Relaxed structures from a DFT study of CH2C(CH)C(CH2)CH2 adsorbed on Al-terminated RuAl(100)

They can include metastable forms and reference structures, such as a clean host or a free molecule. Learned potentials proposed many of the starting structures, and made any amorphous part.

A slab (Al48C6H7Ru36), relaxed in rev-vdW-DF2 with the first 48 atoms held:
97
Lattice="10.7907 0 0 -4.1503 9.9606 0 0 0 27.5" pbc="T T F"
Al 0 0 6
Al 4.15 0.83 6
Al 8.3 1.66 6
Al 1.66 2.49 6
Al 5.81 3.32 6
Al -0.83 4.15 6
Al 3.32 4.98 6
Al 7.471 5.81 6
Al 0.83 6.64 6
Al 4.98 7.471 6
Al -1.66 8.3 6
Al 2.49 9.131 6
Ru 2.075 0.415 7.496
Ru 6.225 1.245 7.496
Ru -0.415 2.075 7.496
Ru 3.735 2.905 7.496
Ru 7.886 3.735 7.496
Ru 1.245 4.565 7.496
Ru 5.395 5.395 7.496
Ru -1.245 6.225 7.496
Ru 2.905 7.056 7.496
Ru 7.055 7.886 7.496
Ru 0.415 8.716 7.496
Ru 4.565 9.546 7.496
Al 0 0 8.993
Al 4.15 0.83 8.993
Al 8.3 1.66 8.993
Al 1.66 2.49 8.993
Al 5.81 3.32 8.993
Al -0.83 4.15 8.993
Al 3.32 4.98 8.993
Al 7.471 5.81 8.993
Al 0.83 6.64 8.993
Al 4.98 7.471 8.993
Al -1.66 8.3 8.993
Al 2.49 9.131 8.993
Ru 2.075 0.415 10.489
Ru 6.225 1.245 10.489
Ru -0.415 2.075 10.489
Ru 3.735 2.905 10.489
Ru 7.886 3.735 10.489
Ru 1.245 4.565 10.489
Ru 5.395 5.395 10.489
Ru -1.245 6.225 10.489
Ru 2.905 7.056 10.489
Ru 7.055 7.886 10.489
Ru 0.415 8.716 10.489
Ru 4.565 9.546 10.489
Al 0.006 0.008 11.997
Al 4.143 0.833 11.972
Al 8.298 1.66 11.994
Al 1.658 2.483 11.993
Al 5.819 3.323 11.976
Al -0.831 4.159 11.988
Al 3.31 4.971 11.968
Al 7.471 5.803 11.979
Al 0.827 6.628 11.967
Al 4.99 7.476 11.966
Al -1.665 8.303 11.974
Al 2.498 9.137 11.963
Ru 2.052 0.425 13.549
Ru 6.237 1.248 13.519
Ru -0.432 2.105 13.519
Ru 3.72 2.903 13.527
Ru 1.223 4.536 13.541
Ru 5.391 5.396 13.516
Ru -1.242 6.213 13.523
Ru 2.908 7.055 13.495
Ru 7.053 7.9 13.537
Ru 0.423 8.712 13.505
Ru 4.585 9.561 13.52
Ru 7.933 3.71 13.564
Al 4.152 0.829 14.773
Al 5.815 3.315 14.77
Al 3.302 4.978 14.778
Al 7.472 5.803 14.776
Al 0.84 6.631 14.771
Al 4.976 7.485 14.782
Al -1.656 8.301 14.777
Al 2.508 9.132 14.774
Al 10.773 0.032 14.978
Al 8.286 1.568 15.027
Al 1.643 2.481 14.969
Al -0.802 4.194 15.073
C 8.487 2.158 16.903
C -0.029 0.353 17.088
C 1.461 2.325 17.104
C 0.148 1.775 17.175
C -1.032 2.664 17.185
H 7.692 2.879 17.177
C -0.825 4.12 17.183
H 2.277 1.666 17.422
H 1.596 3.362 17.421
H -3.327 9.718 17.44
H 5.648 9.936 17.438
H -1.732 4.674 17.463
H 0.049 4.522 17.711

A slab (Al48C6H7Ru36), relaxed in rev-vdW-DF2 with the first 48 atoms held:
97
Lattice="10.7907 0 0 -4.1503 9.9606 0 0 0 27.5" pbc="T T F"
Al 0 0 6
Al 4.15 0.83 6
Al 8.3 1.66 6
Al 1.66 2.49 6
Al 5.81 3.32 6
Al -0.83 4.15 6
Al 3.32 4.98 6
Al 7.471 5.81 6
Al 0.83 6.64 6
Al 4.98 7.471 6
Al -1.66 8.3 6
Al 2.49 9.131 6
Ru 2.075 0.415 7.496
Ru 6.225 1.245 7.496
Ru -0.415 2.075 7.496
Ru 3.735 2.905 7.496
Ru 7.886 3.735 7.496
Ru 1.245 4.565 7.496
Ru 5.395 5.395 7.496
Ru -1.245 6.225 7.496
Ru 2.905 7.056 7.496
Ru 7.055 7.886 7.496
Ru 0.415 8.716 7.496
Ru 4.565 9.546 7.496
Al 0 0 8.993
Al 4.15 0.83 8.993
Al 8.3 1.66 8.993
Al 1.66 2.49 8.993
Al 5.81 3.32 8.993
Al -0.83 4.15 8.993
Al 3.32 4.98 8.993
Al 7.471 5.81 8.993
Al 0.83 6.64 8.993
Al 4.98 7.471 8.993
Al -1.66 8.3 8.993
Al 2.49 9.131 8.993
Ru 2.075 0.415 10.489
Ru 6.225 1.245 10.489
Ru -0.415 2.075 10.489
Ru 3.735 2.905 10.489
Ru 7.886 3.735 10.489
Ru 1.245 4.565 10.489
Ru 5.395 5.395 10.489
Ru -1.245 6.225 10.489
Ru 2.905 7.056 10.489
Ru 7.055 7.886 10.489
Ru 0.415 8.716 10.489
Ru 4.565 9.546 10.489
Al 0.031 0.01 11.962
Al 4.125 0.825 11.979
Al 8.307 1.676 11.983
Al 1.655 2.488 11.981
Al 5.804 3.346 11.979
Al -0.846 4.139 11.981
Al 3.317 4.988 11.98
Al 7.474 5.79 11.977
Al 0.836 6.655 11.979
Al 4.984 7.438 11.957
Al -1.641 8.306 11.978
Al 2.474 9.123 11.984
Ru 6.191 1.272 13.438
Ru 4.577 9.524 13.41
Ru 2.095 0.416 13.537
Ru 3.754 2.891 13.549
Ru 1.232 4.571 13.521
Ru 5.4 5.386 13.525
Ru -1.242 6.22 13.518
Ru 7.065 7.881 13.521
Ru -0.448 2.06 13.56
Ru 7.857 3.678 13.592
Ru 2.908 7.103 13.566
Ru 0.458 8.755 13.579
Al 1.657 2.489 14.776
Al -0.852 4.139 14.806
Al 3.318 4.989 14.762
Al 7.472 5.79 14.784
Al 0.828 6.66 14.798
Al 4.991 7.473 14.779
Al -1.634 8.305 14.784
Al 6.639 9.954 14.77
Al 8.229 1.531 14.945
Al 4.165 0.836 14.985
Al 5.786 3.337 14.979
Al 2.545 9.243 15.006
C 7.495 0.342 16.537
H 4.23 9.788 16.959
C 4.43 0.989 17.095
C 5.513 3.237 17.161
C 5.562 1.837 17.305
H 4.542 3.731 17.287
H 3.468 1.432 17.389
H 6.374 3.798 17.537
H 0.405 9.921 17.452
C 6.897 1.219 17.55
C 7.48 1.53 18.738
H 8.425 1.067 19.031
H 6.998 2.194 19.456

A slab (Al48C6H7Ru36), relaxed in rev-vdW-DF2 with the first 48 atoms held:
97
Lattice="10.7907 0 0 -4.1503 9.9606 0 0 0 27.5" pbc="T T F"
Al 0 0 6
Al 4.15 0.83 6
Al 8.3 1.66 6
Al 1.66 2.49 6
Al 5.81 3.32 6
Al -0.83 4.15 6
Al 3.32 4.98 6
Al 7.471 5.81 6
Al 0.83 6.64 6
Al 4.98 7.471 6
Al -1.66 8.3 6
Al 2.49 9.131 6
Ru 2.075 0.415 7.496
Ru 6.225 1.245 7.496
Ru -0.415 2.075 7.496
Ru 3.735 2.905 7.496
Ru 7.886 3.735 7.496
Ru 1.245 4.565 7.496
Ru 5.395 5.395 7.496
Ru -1.245 6.225 7.496
Ru 2.905 7.056 7.496
Ru 7.055 7.886 7.496
Ru 0.415 8.716 7.496
Ru 4.565 9.546 7.496
Al 0 0 8.993
Al 4.15 0.83 8.993
Al 8.3 1.66 8.993
Al 1.66 2.49 8.993
Al 5.81 3.32 8.993
Al -0.83 4.15 8.993
Al 3.32 4.98 8.993
Al 7.471 5.81 8.993
Al 0.83 6.64 8.993
Al 4.98 7.471 8.993
Al -1.66 8.3 8.993
Al 2.49 9.131 8.993
Ru 2.075 0.415 10.489
Ru 6.225 1.245 10.489
Ru -0.415 2.075 10.489
Ru 3.735 2.905 10.489
Ru 7.886 3.735 10.489
Ru 1.245 4.565 10.489
Ru 5.395 5.395 10.489
Ru -1.245 6.225 10.489
Ru 2.905 7.056 10.489
Ru 7.055 7.886 10.489
Ru 0.415 8.716 10.489
Ru 4.565 9.546 10.489
Al 7.464 5.805 11.943
Al -0.003 0.062 11.964
Al 4.149 0.83 11.993
Al 8.304 1.631 11.968
Al 1.686 2.48 12
Al 5.793 3.316 11.991
Al -0.808 4.146 11.965
Al 3.293 4.971 11.991
Al 0.861 6.645 11.988
Al 4.946 7.466 11.973
Al -1.627 8.311 11.976
Al 2.471 9.129 11.995
Ru 7.901 3.738 13.428
Ru 7.054 7.921 13.365
Ru 6.221 1.268 13.55
Ru -0.416 2.128 13.548
Ru 5.384 5.401 13.492
Ru -1.245 6.208 13.465
Ru 4.574 9.512 13.54
Ru 2.085 0.367 13.573
Ru 3.782 2.909 13.597
Ru 1.192 4.542 13.567
Ru 2.952 7.062 13.592
Ru 0.37 8.7 13.584
Al 8.31 1.662 14.745
Al 7.447 5.842 14.71
Al -0.005 0.016 14.762
Al 4.158 0.821 14.843
Al 1.677 2.466 14.814
Al 3.287 4.971 14.79
Al 0.821 6.627 14.785
Al 2.473 9.145 14.805
Al 5.964 3.39 15.024
Al 5.099 7.501 14.99
Al -1.783 8.152 15.036
Al -0.961 4.204 15.064
C 5.969 6.476 16.454
H 5.292 5.696 16.829
C 7.36 6.23 16.825
C -2.468 7.414 16.886
C 6.748 3.787 16.988
C 7.768 4.857 17.038
C -1.604 4.463 17.078
H 7.17 2.828 17.33
H -2.982 8.243 17.401
H -0.941 5.242 17.48
H -1.581 7.149 17.485
H -1.443 3.52 17.619
H 5.858 4.018 17.595

A slab (Al48C6H7Ru36), relaxed in rev-vdW-DF2 with the first 48 atoms held:
97
Lattice="10.7907 0 0 -4.1503 9.9606 0 0 0 27.5" pbc="T T F"
Al 0 0 6
Al 4.15 0.83 6
Al 8.3 1.66 6
Al 1.66 2.49 6
Al 5.81 3.32 6
Al -0.83 4.15 6
Al 3.32 4.98 6
Al 7.471 5.81 6
Al 0.83 6.64 6
Al 4.98 7.471 6
Al -1.66 8.3 6
Al 2.49 9.131 6
Ru 2.075 0.415 7.496
Ru 6.225 1.245 7.496
Ru -0.415 2.075 7.496
Ru 3.735 2.905 7.496
Ru 7.886 3.735 7.496
Ru 1.245 4.565 7.496
Ru 5.395 5.395 7.496
Ru -1.245 6.225 7.496
Ru 2.905 7.056 7.496
Ru 7.055 7.886 7.496
Ru 0.415 8.716 7.496
Ru 4.565 9.546 7.496
Al 0 0 8.993
Al 4.15 0.83 8.993
Al 8.3 1.66 8.993
Al 1.66 2.49 8.993
Al 5.81 3.32 8.993
Al -0.83 4.15 8.993
Al 3.32 4.98 8.993
Al 7.471 5.81 8.993
Al 0.83 6.64 8.993
Al 4.98 7.471 8.993
Al -1.66 8.3 8.993
Al 2.49 9.131 8.993
Ru 2.075 0.415 10.489
Ru 6.225 1.245 10.489
Ru -0.415 2.075 10.489
Ru 3.735 2.905 10.489
Ru 7.886 3.735 10.489
Ru 1.245 4.565 10.489
Ru 5.395 5.395 10.489
Ru -1.245 6.225 10.489
Ru 2.905 7.056 10.489
Ru 7.055 7.886 10.489
Ru 0.415 8.716 10.489
Ru 4.565 9.546 10.489
Al 10.774 0.004 11.958
Al 4.164 0.826 11.979
Al 8.296 1.657 11.979
Al 1.651 2.5 11.988
Al 5.836 3.317 11.985
Al -0.815 4.148 11.977
Al 3.307 5.012 11.985
Al 7.456 5.803 11.969
Al 0.838 6.643 11.988
Al 4.971 7.454 11.977
Al -1.648 8.293 11.961
Al 2.482 9.13 11.987
Ru 3.757 2.945 13.447
Ru 2.07 0.417 13.457
Ru -0.396 2.073 13.535
Ru 7.889 3.735 13.513
Ru -1.245 6.23 13.511
Ru 7.052 7.883 13.501
Ru 4.563 9.535 13.521
Ru 6.199 1.263 13.57
Ru 1.282 4.534 13.57
Ru 5.365 5.347 13.555
Ru 2.902 7.045 13.558
Ru 0.406 8.744 13.561
Al 8.308 1.662 14.777
Al -0.826 4.149 14.787
Al 7.459 5.803 14.768
Al 0.825 6.631 14.789
Al 4.987 7.442 14.788
Al -1.675 8.324 14.78
Al 2.487 9.142 14.812
Al -4.135 9.959 14.778
Al 4.073 0.932 14.861
Al 1.661 2.445 14.988
Al 5.877 3.32 15.046
Al 3.329 4.961 15.043
C 2.706 2.088 16.639
H 2.896 1.048 16.973
C 5.98 3.384 17.095
C 3.249 4.473 17.079
C 3.532 3.045 17.226
H 5.932 4.464 17.328
H 2.191 4.696 17.281
H 6.962 3.007 17.428
C 4.87 2.631 17.73
H 3.896 5.125 17.679
C 5.04 1.554 18.526
H 6.039 1.242 18.838
H 4.193 0.986 18.914
